Relaxed surfaces of CuLi3F6 (R-3)

Miller indices refer to the conventional cell with roughly a = 8.4 Å, c = 10.2 Å. A slab's termination, or an adsorbate's site, needn't be the most stable one. Unless it was free, the lattice is the bulk crystal's, which may come from another functional.

A (11-20) slab (6 Cu, 36 F and 18 Li atoms), relaxed in r2SCAN+U:
60
Lattice="5.8434 0 0 -0.2508 8.1708 0 0 0 26.5968" pbc="T T F"
Li 1.278 1.727 7.499
F 2.308 3.117 7.511
F 4.988 7.055 7.722
F 5.461 1.574 8.238
F 2.129 5.653 8.158
Li 3.092 7.184 8.208
F 1.771 0.169 8.4
F 4.539 4.256 8.506
Li 0.163 5.397 8.484
Cu 2.754 4.094 9.023
Cu 5.593 8.141 9.126
F 0.994 3.99 9.716
Li 5.282 2.859 9.765
F 3.832 7.976 9.805
F 3.277 2.553 10.01
F 0.107 6.539 10.04
Li 2.536 0.857 10.494
F 0.589 1.034 10.56
F 3.163 5.062 10.625
Li 4.163 6.606 11.226
Li 1.322 5.607 11.255
F 2.23 7.232 11.738
F 5.168 3.06 11.812
Li 3.2 3.325 11.957
F 2.471 1.571 12.355
Li 0.272 1.299 12.494
F 5.365 5.723 12.462
F 4.692 0.014 12.663
F 1.641 4.283 12.68
Cu 2.922 0 13.298
Cu -0.125 4.085 13.298
F 3.952 3.888 13.917
F 0.9 8.156 13.934
F 0.227 2.448 14.135
Li 5.32 6.872 14.102
F 3.121 6.6 14.241
Li 2.393 4.846 14.64
F 0.424 5.111 14.785
F 3.363 0.939 14.859
Li 4.27 2.564 15.342
Li 1.429 1.565 15.371
F 2.43 3.108 15.972
F 5.004 7.137 16.037
Li 3.056 7.314 16.103
F 5.485 1.632 16.556
F 2.316 5.618 16.587
F 1.76 0.195 16.791
Li 0.31 5.311 16.832
F 4.599 4.18 16.881
Cu 0 0.03 17.471
Cu 2.839 4.077 17.574
Li 5.429 2.774 18.113
F 1.054 3.915 18.09
F 3.822 8.002 18.196
Li 2.501 0.987 18.389
F 3.464 2.518 18.439
F 0.132 6.596 18.359
F 0.605 1.116 18.875
F 3.285 5.054 19.086
Li 4.315 6.444 19.098

A (01-12) slab (6 Cu, 36 F and 18 Li atoms), relaxed in r2SCAN+U:
60
Lattice="5.8434 0 0 0 8.352 0 0 0 25.5838" pbc="T T F"
F 5.593 3.019 7.169
F 3.087 7.332 7.194
Li 4.003 2.131 7.532
F 4.892 5.583 7.647
Li 5.045 7.392 7.715
F 2.221 1.543 7.757
Li 3.011 5.517 8.097
F 4.377 0.593 8.695
F 3.655 3.604 8.654
Cu 5.467 4.125 8.651
F 1.391 4.746 8.745
F 0.798 7.673 8.662
Cu 2.565 8.323 8.689
Li 2.081 2.86 9.499
F 3.001 6.748 9.665
F 0.162 2.707 9.791
Li 5.827 0.78 10.019
Li 1.029 6.186 10.24
F 2.078 0.916 10.252
F 5.215 5.073 10.304
F 5.69 7.51 11.146
F 2.854 3.223 11.236
Li 3.95 6.27 11.271
Li 5.077 3.433 11.485
F 4.8 1.479 11.765
F 1.972 5.735 11.843
Li 2.829 1.296 11.994
F 3.579 7.728 12.594
Cu 5.342 0 12.792
F 0.644 3.539 12.812
Cu 2.42 4.176 12.792
F 4.196 4.813 12.772
F 1.262 0.624 12.989
Li 2.011 7.056 13.59
F 2.868 2.617 13.741
F 0.04 6.873 13.819
Li 5.607 4.919 14.098
Li 0.89 2.082 14.313
F 1.986 5.129 14.348
F 4.994 0.842 14.438
Li 3.812 2.166 15.343
F 5.468 3.279 15.28
F 2.763 7.436 15.332
Li 4.857 7.572 15.565
F 4.678 5.645 15.793
F 1.84 1.604 15.919
Li 2.759 5.492 16.085
F 3.45 3.606 16.839
Cu 2.276 0.029 16.895
F 4.042 0.679 16.922
Cu 5.217 4.227 16.932
F 1.185 4.748 16.93
F 0.463 7.759 16.888
Li 1.829 2.835 17.487
F 2.619 6.809 17.827
Li 5.639 0.96 17.869
F 5.792 2.769 17.937
Li 0.837 6.221 18.051
F 1.753 1.02 18.39
F 5.091 5.333 18.415

A (10-14) slab (10 Cu, 60 F and 30 Li atoms, net moment 4 μB), relaxed in r2SCAN+U:
100
Lattice="8.352 0 0 0 10.1932 0 0 0 26.3752" pbc="T T F"
F 4.802 4.07 7.122
F 2.978 0.793 7.38
Li 3.675 2.628 7.412
F 2.681 5.889 7.549
F 5.237 1.543 7.782
F 7.795 4.248 7.89
F 5.3 6.633 8.027
Li 6.387 3.205 8.266
Cu 4.295 0.142 8.351
Cu 4.15 5.215 8.457
Li 7.004 5.787 8.51
Li 1.069 4.332 8.678
Li 2.189 7.219 8.831
F 3.419 8.83 8.781
F 3.033 3.683 8.896
F 0.674 6.09 9.309
F 5.692 9.69 9.263
F 0.566 0.763 9.48
F 5.623 4.613 9.501
Li 5.03 7.733 9.707
Li 7.68 9.493 9.742
F 6.991 7.561 9.792
F 3.552 6.318 9.908
F 6.729 2.308 9.954
F 3.605 1.005 10.136
F 1.017 8.467 10.126
F 0.899 3.365 10.339
Li 2.869 2.728 10.646
Li 2.122 10.083 10.595
Cu 0.081 6.984 10.841
Cu 8.289 1.84 10.874
Li 5.344 1.038 11.02
Li 6.236 3.979 11.179
F 7.32 0.289 11.401
F 7.51 5.484 11.502
F 4.816 2.741 11.684
F 4.834 7.763 11.698
F 1.491 1.353 11.816
Li 3.453 6.136 11.831
F 1.513 6.435 11.911
F 2.731 4.125 12.085
Li 0.782 4.448 12.165
F 7.658 2.923 12.297
F 2.58 9.214 12.31
F 7.806 7.89 12.362
F 5.054 5.157 12.487
F 5.055 0.114 12.678
Li 6.326 6.617 12.865
Li 7.026 9.596 13.072
Cu 4.176 3.637 13.188
Cu 4.176 8.734 13.188
Li 1.326 7.872 13.303
Li 2.026 0.658 13.511
F 3.298 7.16 13.697
F 3.298 2.117 13.888
F 0.546 9.578 14.013
F 0.694 4.352 14.078
F 5.772 8.253 14.065
Li 7.57 2.826 14.21
F 5.621 3.15 14.29
F 6.839 0.839 14.464
Li 4.899 1.139 14.544
F 6.861 5.922 14.559
F 3.536 4.533 14.691
F 3.518 9.704 14.677
F 0.842 1.791 14.874
F 1.032 6.985 14.974
Li 2.116 3.296 15.197
Li 3.008 6.236 15.355
Cu 8.271 0.29 15.534
Cu 0.063 5.435 15.501
Li 5.483 4.547 15.729
Li 6.23 7.385 15.781
F 7.453 3.909 16.036
F 4.747 6.27 16.239
F 7.335 9.001 16.249
F 1.623 4.967 16.421
F 4.8 0.956 16.467
Li 0.672 7.975 16.633
F 1.361 9.907 16.583
Li 3.322 9.735 16.669
F 2.729 2.661 16.874
F 7.786 6.512 16.896
F 7.678 1.185 17.066
F 2.66 7.778 17.112
Li 6.163 0.056 17.544
F 5.319 3.592 17.48
F 4.933 8.638 17.595
Li 7.283 2.942 17.698
Li 1.348 1.488 17.866
Cu 4.202 2.059 17.918
Cu 4.057 7.133 18.024
Li 1.965 4.07 18.109
F 3.052 0.642 18.348
F 0.557 3.027 18.485
F 3.115 5.732 18.593
F 5.671 1.386 18.827
Li 4.677 4.647 18.963
F 5.374 6.482 18.995
F 3.55 3.205 19.253

A (10-10) slab (10 Cu, 60 F and 30 Li atoms), relaxed in r2SCAN+U with the first 42 atoms held:
100
Lattice="8.352 0 0 0 9.9015 0 0 0 27.6437" pbc="T T F"
Cu 0 3.301 11.411
Cu 0 8.251 11.411
F 6.881 4.462 11.557
F 6.78 9.272 11.578
Li 6.3 1.228 11.716
Li 4.938 4.529 11.892
Li 2.886 8.673 12.197
F 4.818 2.671 12.377
F 3.245 0.63 12.544
F 4.785 7.762 12.474
F 0.863 4.462 12.612
F 3.313 5.44 12.621
F 0.931 9.272 12.689
F 7.743 2.139 12.758
F 7.71 7.231 12.856
Li 1.29 1.228 13.036
Li 7.59 5.373 13.341
Li 6.228 8.673 13.517
F 5.748 0.63 13.655
F 5.647 5.44 13.675
Cu 4.176 1.65 13.822
Cu 4.176 6.601 13.822
F 2.604 2.671 13.989
F 2.705 7.762 13.968
Li 2.124 4.529 14.127
Li 0.762 7.829 14.303
Li 7.062 2.072 14.608
F 0.642 5.971 14.788
F 0.609 1.161 14.885
F 7.421 3.93 14.955
F 5.039 7.762 15.023
F 7.489 8.74 15.032
F 5.107 2.671 15.1
F 3.567 5.44 15.169
F 3.534 0.63 15.267
Li 5.466 4.529 15.447
Li 3.414 8.673 15.752
Li 2.052 2.072 15.928
F 1.572 3.93 16.066
F 1.471 8.74 16.086
Cu 0 0 16.233
Cu 0 4.951 16.233
Li 3.326 2.322 7.644
F 3.416 4.038 7.635
F 5.045 6.127 7.628
Li 4.701 7.817 7.574
F 4.847 1.28 7.722
F 3.207 8.871 7.831
F 5.872 4.008 8.909
Cu 4.27 5.052 8.929
F 5.566 8.834 8.87
Cu 4.12 0.098 9.02
Li 6.054 2.223 8.992
F 2.628 1.311 9.051
F 2.774 6.171 9.161
Li 2.142 7.901 9.455
Li 0.917 1.109 9.853
Li 7.026 5.352 9.87
F 0.718 9.226 9.949
F 0.551 4.431 10.039
F 7.567 2.049 10.157
F 7.443 7.159 10.204
F 4.973 1.255 10.25
F 5.14 6.008 10.321
F 3.568 3.975 10.364
F 3.503 8.877 10.375
Li 5.598 7.837 10.625
Li 2.1 5.377 10.903
Li 3.431 2.211 11.023
F 1.507 2.152 11.317
F 1.585 7.231 11.268
F 6.845 1.149 16.327
F 6.767 5.971 16.376
Li 4.921 1.09 16.621
Li 6.252 7.825 16.741
Li 2.754 5.365 17.018
F 4.849 4.325 17.268
F 3.212 7.194 17.323
F 4.784 9.227 17.28
F 3.379 2.045 17.394
F 0.909 6.043 17.439
F 0.785 1.252 17.487
F 7.801 8.771 17.605
F 7.634 3.976 17.695
Li 7.435 2.191 17.79
Li 1.326 7.85 17.774
Li 6.21 5.301 18.189
F 5.578 7.031 18.483
F 5.724 1.99 18.593
Cu 4.232 3.202 18.624
Li 2.298 1.077 18.652
Cu 4.082 8.15 18.714
F 2.48 9.194 18.735
F 2.786 4.368 18.774
F 5.145 4.331 19.813
F 3.505 2.02 19.921
Li 5.026 0.978 20
F 3.307 7.075 20.015
F 4.936 9.164 20.009
Li 3.651 5.385 20.07

A (2-1-13) slab (8 Cu, 48 F and 24 Li atoms), relaxed in r2SCAN+U with the first 39 atoms held:
80
Lattice="5.8434 0 0 -0.1254 13.1773 0 0 0 25.8692" pbc="T T F"
Li -0.079 12.863 10.639
F 2.107 5.004 10.865
F 3.699 7.13 10.949
Cu 5.467 7.77 10.948
F 1.392 8.41 10.946
F 2.067 13.11 10.852
F 3.024 2.43 11.044
F 2.984 10.536 11.031
Li 5.171 2.677 11.257
Li 1.046 10.198 11.774
F 4.932 0.906 12.091
F 4.315 4.418 12.068
Li 2.135 6.789 12.101
Cu 2.546 3.8 12.242
F 5.132 9.098 12.236
F 5.677 11.679 12.249
Li 2.956 0.811 12.384
F 0.776 3.182 12.417
F 0.159 6.694 12.394
Li 3.92 10.579 12.711
Li 5.764 4.923 13.228
F 2.067 5.17 13.441
F 1.392 0.469 13.536
F 1.982 10.241 13.454
F 3.574 12.367 13.539
Cu 5.342 13.007 13.537
F 2.984 2.595 13.62
F 2.899 7.667 13.633
Li 5.045 7.914 13.846
Li 1.046 2.258 14.363
F 4.807 6.143 14.681
F 4.189 9.655 14.658
Li 2.01 12.026 14.69
F 5.132 1.157 14.826
F 5.677 3.739 14.838
Cu 2.42 9.037 14.832
Li 2.83 6.047 14.973
F 0.651 8.419 15.006
F 0.033 11.931 14.983
F 5.591 1.157 7.14
Li 3.992 0.299 7.748
F 1.198 3.379 8.195
F 2.125 12.923 8.252
F 3.657 1.976 8.44
Cu 5.434 2.488 8.386
F 3.048 10.326 8.514
Li 5.008 10.586 8.983
F 4.333 12.361 9.382
Li 2.209 1.559 9.545
Li 0.894 4.794 9.453
F 5.053 3.883 9.624
F 4.897 8.874 9.556
Cu 2.53 11.742 9.628
F 5.779 6.36 9.742
F 0.763 11.122 9.814
F 0.289 1.52 9.853
Li 3.008 8.9 9.978
Li 4.139 5.35 10.407
Li 3.973 2.629 15.393
Li 5.593 10.259 15.833
F 2.055 2.281 15.99
F 1.339 5.608 16.023
F 1.91 10.384 16.07
F 2.87 12.886 16.115
Cu 5.378 5.09 16.172
F 2.78 7.822 16.197
F 3.615 4.454 16.252
Li 4.938 12.949 16.505
Li 0.983 7.339 16.643
F 4.694 11.134 17.142
Li 2.008 3.865 17.163
F 4.224 1.695 17.252
F 5.248 6.572 17.277
F 0.677 0.48 17.419
Cu 2.463 1.018 17.391
Li 2.943 11.416 17.428
F 0.121 3.944 17.523
Li 0.005 2.147 18.09
F 1.942 2.406 18.528
F 2.791 12.897 18.618

A (10-11) slab (4 Cu, 24 F and 12 Li atoms), relaxed in r2SCAN+U with the first 15 atoms held:
40
Lattice="5.8434 0 0 -0.1254 5.8421 0 0 0 25.2365" pbc="T T F"
Cu 2.671 2.729 10.557
Li 0.046 4.173 10.943
F 0.902 2.252 10.987
F 2.193 4.488 11.024
F 5.058 0.068 11.704
Li 3.081 0.112 12.009
F 3.11 2.26 12.326
F -0.041 3.825 12.911
Li 1.171 2.286 13.141
F 1.517 0.317 13.192
Cu 5.467 5.586 13.477
Li 4.045 3.043 13.813
F 3.699 5.013 13.762
F 5.257 1.505 14.044
F 2.107 3.07 14.628
F 0.036 3.963 7.095
F 1.442 0.604 7.235
Li 0.98 2.431 7.588
Cu 5.508 5.697 7.664
F 3.774 5.094 7.907
F 5.145 1.631 8.11
Li 4.17 3.271 8.182
F 2.266 3.099 8.729
Li 2.25 5.529 8.947
F 0.332 5.474 9.454
F 3.163 0.973 10.093
F 4.448 3.223 10.121
Li 5.263 1.253 10.244
Li 2.125 5.144 14.964
F 0.174 5.223 15.218
F 2.973 0.817 15.836
F 4.259 3.036 15.995
Li 5.17 1.072 16.106
Cu 2.493 2.559 16.424
F 0.702 2.187 16.728
Li 5.726 4.049 16.784
F 2.051 4.342 16.934
F 4.785 5.545 17.446
Li 3.135 0.029 17.636
F 2.952 1.912 18.082
